Relaxed point defects in InSbO4 (I41md)

Each is one defect in a periodic cell, named by the atoms that it adds and removes. Nearby atoms may have rearranged, and its site needn't be the most stable one. Unless it was free, the lattice is the bulk crystal's, which may come from another functional.

Zn in place of one In atom (In11O48Sb12Zn, charge -1), loosely relaxed in r2SCAN+rVV10:
72
Lattice="6.7217 -6.7217 0 3.3609 -3.3609 9.6979 -3.3609 -10.0826 3.2326" pbc="T T T"
Sb 3.359 -3.364 0.053
O 4.64 -10.101 1.498
O 2.063 -3.344 1.494
In -0.01 -3.28 1.561
O 1.317 -6.726 1.74
Sb 3.404 -6.73 1.663
O 5.439 -6.722 1.694
O 3.376 -14.813 3.092
O 3.351 -12.179 3.111
O 3.375 -8.034 3.102
O 3.367 -5.434 3.107
In 3.329 -10.109 3.204
In 3.358 -3.366 3.212
Sb 0.014 -6.714 3.278
O 0.008 -4.646 3.334
O 0.038 -11.386 3.352
O 0.031 -8.776 3.356
O 6.72 -8.78 3.353
O 1.293 -13.464 4.727
O 5.435 -13.423 4.715
O 1.304 -6.706 4.725
O 5.435 -6.714 4.698
In 3.364 -13.521 4.794
In 3.371 -6.741 4.815
O -2.075 -10.085 4.926
Sb -0.039 -10.085 4.895
Sb 6.725 -10.085 4.895
O 2.051 -10.069 4.979
O 4.654 -10.082 4.961
O 2.061 -3.359 4.98
O 0.005 -11.379 6.34
O 6.719 -11.379 6.335
O -0.011 -8.784 6.337
O 6.708 -8.785 6.33
In 0.001 -6.721 6.432
Sb 3.363 -16.802 6.471
Sb 3.36 -10.08 6.517
O 3.363 -14.74 6.586
O 3.352 -12.151 6.568
O 3.366 -8.011 6.603
O 3.351 -5.425 6.572
Sb 3.355 -3.364 6.568
O 4.657 -16.808 7.929
O 4.67 -10.097 7.946
O 2.072 -10.078 7.965
O 8.793 -10.075 7.994
Sb 3.347 -13.433 8.131
In 0.002 -10.078 8.05
In 6.749 -10.079 8.052
O 1.291 -13.444 8.214
O 5.415 -13.449 8.198
O 1.285 -6.733 8.209
Sb 3.36 -6.675 8.152
O 5.429 -6.706 8.196
In 3.368 -16.801 9.645
O 3.364 -14.735 9.564
O 3.357 -12.134 9.567
O 3.37 -7.991 9.578
O 3.348 -5.355 9.556
Zn 3.361 -3.361 9.634
In 3.391 -10.06 9.667
O 6.709 -15.522 9.832
Sb 6.704 -13.455 9.759
O 0 -11.386 9.805
O 6.691 -11.394 9.818
O 6.681 -8.783 9.819
O 1.279 -13.454 11.225
O 5.399 -13.454 11.19
In 3.321 -13.436 11.284
Sb 6.724 -16.857 11.383
O 4.654 -16.827 11.431
O 2.076 -10.085 11.429

Zn in place of one In atom (In11O48Sb12Zn, charge +1), loosely relaxed in r2SCAN+rVV10:
72
Lattice="6.7217 -6.7217 0 3.3609 -3.3609 9.6979 -3.3609 -10.0826 3.2326" pbc="T T T"
Sb 3.37 -3.401 0.05
O 4.67 -10.067 1.51
O 2.107 -3.395 1.508
In 0.033 -3.299 1.584
O 1.296 -6.693 1.748
Sb 3.344 -6.732 1.694
O 5.386 -6.71 1.749
O 3.388 -12.328 3.105
O 3.304 -8.046 3.119
O 3.37 -5.431 3.133
In 3.359 -10.141 3.208
O 0.004 -11.4 3.332
Sb 0.003 -6.697 3.283
O -0.082 -4.649 3.349
O 0.077 -8.767 3.36
O 6.752 -8.767 3.364
O 1.356 -13.562 4.692
O 5.388 -13.564 4.698
O 5.427 -6.764 4.733
O 1.275 -6.63 4.739
In 3.355 -6.715 4.825
In 3.374 -13.343 4.945
Sb -0.071 -10.091 4.879
Sb 6.691 -10.084 4.898
O -2.12 -10.039 4.942
O 2.025 -3.432 4.947
O 2.048 -10.171 4.964
O 4.63 -10.079 4.97
O -0.056 -11.395 6.315
O 6.641 -11.386 6.34
O 0.062 -8.784 6.3
O 6.803 -8.794 6.334
In 0.04 -13.457 6.443
In 6.702 -13.448 6.443
Sb 3.352 -16.785 6.513
Sb 3.325 -10.04 6.523
Sb 3.235 -3.321 6.516
O 3.273 -14.702 6.633
O 3.302 -7.969 6.59
O 3.487 -5.345 6.622
O 3.372 -12.113 6.665
O 4.651 -9.985 7.929
O 4.647 -16.659 7.955
O 8.785 -10.183 8.03
In -0.007 -10.06 7.99
O 2.058 -10.094 7.982
In 6.71 -10.092 8.053
Sb 3.381 -6.678 8.15
O 5.404 -13.527 8.233
Sb 3.338 -13.435 8.205
O 5.465 -6.773 8.196
O 1.303 -6.644 8.205
O 1.264 -13.34 8.277
O 3.451 -12.123 9.621
O 3.335 -7.968 9.583
O 3.519 -5.369 9.556
In 3.382 -16.801 9.668
O 3.155 -14.706 9.685
O -0.171 -11.366 9.709
In 3.411 -10.035 9.653
O 6.787 -15.508 9.779
Sb 6.742 -13.442 9.758
O 6.659 -11.4 9.837
Zn 9.769 -10.257 9.794
O 6.705 -8.816 9.824
Sb 6.782 -16.832 11.249
O 5.452 -13.606 11.2
In 3.4 -13.384 11.338
O 1.23 -12.856 11.284
O 2.093 -10.033 11.39
O 4.735 -16.934 11.46
O 0.541 -11.939 12.241

Zn in place of one In atom (In11O48Sb12Zn, charge +3), loosely relaxed in r2SCAN+rVV10:
72
Lattice="6.7217 -6.7217 0 3.3609 -3.3609 9.6979 -3.3609 -10.0826 3.2326" pbc="T T T"
Sb 3.346 -3.38 0.053
O 4.644 -10.164 1.456
O 2.067 -3.388 1.498
In -0.002 -3.332 1.571
O 5.448 -6.791 1.658
O 1.265 -6.662 1.719
Sb 3.345 -6.713 1.655
O 3.377 -12.307 3.11
O 3.33 -8.028 3.076
O 3.44 -5.432 3.1
In 3.408 -10.112 3.166
O 0.012 -11.387 3.326
O 0.137 -8.76 3.318
O 6.707 -8.745 3.319
Sb 0.006 -6.697 3.261
Sb 6.56 -6.701 3.329
O -0.056 -4.644 3.335
O 4.179 -15.551 4.049
O 1.319 -13.48 4.692
O 5.409 -13.459 4.709
O 1.264 -6.653 4.72
Sb 0.18 -10.069 4.814
O 5.354 -6.765 4.797
In 3.308 -6.723 4.814
In 3.348 -13.448 4.901
O 2.145 -10.155 4.935
O 4.668 -10.094 4.947
Sb 6.722 -10.06 4.883
O -2.018 -9.734 4.991
O 2.051 -3.32 4.966
O -0.157 -11.354 6.209
O 6.717 -11.359 6.327
O 0.064 -8.773 6.259
O 6.692 -8.774 6.324
In 0.005 -13.442 6.434
In 0.006 -6.695 6.449
Sb 3.402 -10.075 6.517
Sb 3.327 -3.339 6.543
O 3.232 -14.736 6.628
O 3.373 -12.142 6.603
O 3.336 -8.016 6.578
O 3.339 -5.385 6.601
O 4.603 -16.747 7.9
In -0.043 -10.117 7.936
O 2.039 -10.113 7.904
O 4.651 -10.085 7.977
In 6.713 -10.061 8.04
O 8.77 -9.928 7.995
Sb 3.358 -6.709 8.116
Sb 3.327 -13.424 8.163
O 5.384 -13.44 8.183
O 1.264 -13.348 8.227
O 1.288 -6.658 8.192
O 5.446 -6.714 8.201
O 3.256 -14.73 9.594
O 3.365 -12.132 9.613
Zn 9.9 -10.25 9.556
In 3.32 -10.064 9.649
O 3.354 -8 9.556
O 3.376 -5.408 9.561
In 3.374 -16.796 9.677
O 6.722 -15.446 9.656
Sb 6.692 -13.385 9.718
O 6.683 -11.37 9.813
O -0.012 -11.327 9.787
O 6.715 -8.786 9.813
Sb 6.715 -16.634 11.168
O 5.424 -13.577 11.183
In 3.318 -13.439 11.288
O 1.204 -13.339 11.299
O 4.73 -16.896 11.441
O 1.986 -10.183 11.437

Zn in place of one In atom (In11O48Sb12Zn, atomic moments summing to 0.9 μB), loosely relaxed in r2SCAN+rVV10:
72
Lattice="6.7217 -6.7217 0 3.3609 -3.3609 9.6979 -3.3609 -10.0826 3.2326" pbc="T T T"
Sb 3.361 -3.36 0.046
O 4.651 -10.113 1.495
O 2.062 -3.327 1.487
In -0.005 -3.283 1.587
O 1.308 -6.712 1.732
Sb 3.397 -6.725 1.655
O 5.445 -6.715 1.666
O 3.378 -14.842 3.095
O 3.344 -12.212 3.109
O 3.384 -8.036 3.087
O 3.37 -5.431 3.098
In 3.339 -10.116 3.204
In 3.359 -3.364 3.208
O 0.044 -11.383 3.342
O 0.026 -8.77 3.349
Sb 0.015 -6.71 3.277
O 0.006 -4.643 3.34
O 6.72 -8.774 3.355
O 1.296 -13.473 4.719
O 5.427 -13.415 4.709
O 1.302 -6.703 4.724
O 5.431 -6.71 4.691
In 3.361 -13.51 4.817
In 3.369 -6.743 4.801
O -2.085 -10.084 4.898
Sb -0.036 -10.083 4.884
Sb 6.725 -10.08 4.902
O 2.055 -10.067 4.972
O 4.656 -10.085 4.963
O 2.062 -3.355 4.983
O 0.002 -11.378 6.328
O 6.73 -11.375 6.345
O -0.028 -8.783 6.322
O 6.721 -8.784 6.342
In 0 -6.72 6.431
Sb 3.359 -16.797 6.465
Sb 3.354 -10.073 6.517
O 3.361 -14.737 6.587
O 3.347 -12.144 6.577
O 3.367 -8.002 6.591
O 3.353 -5.411 6.57
Sb 3.357 -3.361 6.552
O 4.653 -16.803 7.921
In -0.005 -10.077 8.036
O 2.066 -10.052 7.967
O 4.658 -10.082 7.951
O 8.802 -10.078 8.014
Sb 3.35 -13.429 8.137
In 6.735 -10.081 8.058
Sb 3.363 -6.671 8.125
O 1.292 -13.437 8.216
O 5.417 -13.448 8.201
O 1.297 -6.715 8.208
O 5.424 -6.68 8.192
In 3.366 -16.796 9.636
O 3.346 -14.727 9.574
O 3.349 -12.126 9.574
O 3.377 -7.948 9.578
O 3.349 -5.318 9.562
In 3.382 -10.043 9.666
O 6.712 -15.524 9.82
Sb 6.709 -13.456 9.755
O -0.003 -11.395 9.802
O 6.695 -11.395 9.817
O 6.673 -8.779 9.811
O 5.413 -13.471 11.194
O 1.273 -13.449 11.244
In 3.337 -13.427 11.285
Sb 6.721 -16.855 11.356
O 4.659 -16.845 11.425
O 2.064 -10.086 11.427
Zn -0.002 -13.44 12.851

Zn in place of one In atom (In11O48Sb12Zn, charge +2, atomic moments summing to 0.9 μB), loosely relaxed in r2SCAN+rVV10:
72
Lattice="6.7217 -6.7217 0 3.3609 -3.3609 9.6979 -3.3609 -10.0826 3.2326" pbc="T T T"
Sb 3.349 -3.375 0.057
O 4.641 -10.164 1.461
O 2.073 -3.391 1.5
In -0.001 -3.337 1.566
O 5.431 -6.793 1.679
O 1.262 -6.661 1.724
Sb 3.344 -6.71 1.667
O 3.374 -12.307 3.105
O 3.319 -8.024 3.087
O 3.424 -5.425 3.108
In 3.405 -10.105 3.165
O 0.022 -11.383 3.33
O 0.124 -8.754 3.321
O 6.716 -8.748 3.322
Sb 0.001 -6.689 3.266
Sb 6.555 -6.705 3.327
O -0.048 -4.639 3.335
O 4.165 -15.561 4.036
O 1.327 -13.481 4.694
O 5.408 -13.45 4.706
O 1.265 -6.648 4.717
Sb 0.177 -10.056 4.817
O 5.35 -6.763 4.794
In 3.304 -6.717 4.821
In 3.359 -13.445 4.901
O 2.144 -10.161 4.934
O 4.668 -10.093 4.947
Sb 6.73 -10.064 4.889
O -2.041 -9.761 4.97
O 2.062 -3.322 4.971
O -0.153 -11.349 6.209
O 6.722 -11.356 6.332
O 0.083 -8.768 6.258
O 6.698 -8.769 6.317
In 0.006 -13.438 6.437
In 0.007 -6.694 6.442
Sb 3.4 -10.076 6.521
O 3.237 -14.737 6.624
O 3.378 -12.143 6.601
O 3.33 -8.015 6.583
O 3.335 -5.391 6.608
O 4.602 -16.745 7.895
In -0.039 -10.1 7.93
O 2.042 -10.126 7.907
O 4.656 -10.074 7.968
In 6.712 -10.055 8.036
O 8.761 -9.927 7.984
Sb 3.352 -6.714 8.132
O 1.273 -13.356 8.221
Sb 3.334 -13.425 8.163
O 5.391 -13.445 8.181
O 1.282 -6.66 8.197
O 5.45 -6.723 8.206
Zn 9.867 -10.277 9.546
O 3.28 -14.735 9.589
O 3.386 -12.137 9.602
In 3.331 -10.077 9.644
O 3.342 -8.018 9.56
O 3.386 -5.427 9.568
In 3.366 -16.799 9.673
O 6.716 -15.44 9.66
Sb 6.69 -13.379 9.725
Sb -0.019 -13.42 9.784
O 6.678 -11.364 9.819
O -0.018 -11.318 9.779
O 6.718 -8.783 9.82
Sb 6.715 -16.635 11.164
O 5.419 -13.561 11.186
In 3.305 -13.435 11.284
O 1.215 -13.345 11.275
O 4.729 -16.891 11.44
O 1.985 -10.177 11.434
